Relaxed structures: C2/c Pd5B2(100) on Pmc21 AlGaN2(010) [wurtzite (10-10)]

3 cells of Pd5B2(100) on 5 of AlGaN2(010), with [010] along [001]; the film is strained by +2.5% and −4.4% in the plane and +0.8% along its normal. The learned potential PET-MAD placed the film on the substrate, for up to three pairs of terminations. DFT then relaxed up to 6 Å on each side of the interface, with the rest of the substrate held and the rest of the film rigid, and the same atoms of each slab alone.

The strained slab of C2/c Pd5B2(100) alone (24 B and 60 Pd atoms), relaxed in r2SCAN+rVV10:
84
Lattice="0 5.0877 0 -15.7073 0 0 0 0 25.6" pbc="T T F"
Pd -14.693 0.489 6.987
Pd -9.457 0.489 6.987
Pd -4.222 0.489 6.987
Pd -12.075 4.804 6.986
Pd -6.84 4.804 6.986
Pd -1.604 4.804 6.986
B -11.024 1.137 8.221
B -5.788 1.136 8.22
B -0.552 1.137 8.221
B -13.642 4.156 8.22
B -8.406 4.156 8.22
B -3.17 4.155 8.22
Pd -12.857 2.187 8.294
Pd -7.622 2.187 8.294
Pd -2.386 2.187 8.294
Pd -15.475 3.105 8.293
Pd -10.239 3.105 8.293
Pd -5.004 3.104 8.293
Pd -14.697 0.452 9.643
Pd -9.461 0.452 9.643
Pd -4.225 0.452 9.643
Pd -12.079 4.84 9.641
Pd -6.843 4.84 9.641
Pd -1.607 4.84 9.641
Pd -11.381 2.17 10.782
Pd -6.145 2.17 10.782
Pd -0.909 2.17 10.782
Pd -14 3.121 10.78
Pd -8.764 3.121 10.78
Pd -3.528 3.121 10.779
B -13.226 1.188 11.117
B -7.99 1.188 11.117
B -2.754 1.188 11.117
B -10.608 4.105 11.117
B -5.372 4.105 11.116
B -0.137 4.105 11.117
Pd -14.801 0.483 12.334
Pd -9.565 0.483 12.334
Pd -4.329 0.483 12.334
Pd -12.189 4.803 12.331
Pd -6.953 4.803 12.331
Pd -1.717 4.803 12.331
Pd -12.885 2.26 13.285
Pd -7.649 2.26 13.285
Pd -2.414 2.26 13.285
Pd -15.499 3.028 13.289
Pd -10.263 3.028 13.289
Pd -5.027 3.028 13.289
B -14.519 1.481 14.36
B -9.283 1.481 14.36
B -4.048 1.481 14.36
B -11.902 3.808 14.358
B -6.667 3.808 14.358
B -1.431 3.808 14.358
Pd -11.125 0.612 14.881
Pd -5.889 0.612 14.881
Pd -0.654 0.612 14.881
Pd -13.742 4.68 14.887
Pd -8.506 4.68 14.887
Pd -3.271 4.68 14.887
Pd -13.23 2.223 15.962
Pd -7.994 2.223 15.962
Pd -2.759 2.223 15.962
Pd -10.613 3.072 15.962
Pd -5.378 3.072 15.962
Pd -0.142 3.072 15.962
B -11.555 1.637 17.309
B -6.319 1.637 17.309
B -1.083 1.637 17.309
B -14.172 3.658 17.304
B -8.937 3.658 17.304
B -3.701 3.658 17.304
Pd -14.979 0.548 17.434
Pd -9.743 0.548 17.434
Pd -4.507 0.548 17.434
Pd -12.359 4.748 17.436
Pd -7.124 4.748 17.436
Pd -1.888 4.748 17.436
Pd -13.059 2.264 18.607
Pd -7.823 2.264 18.607
Pd -2.587 2.264 18.607
Pd -15.676 3.033 18.606
Pd -10.44 3.033 18.606
Pd -5.205 3.033 18.606
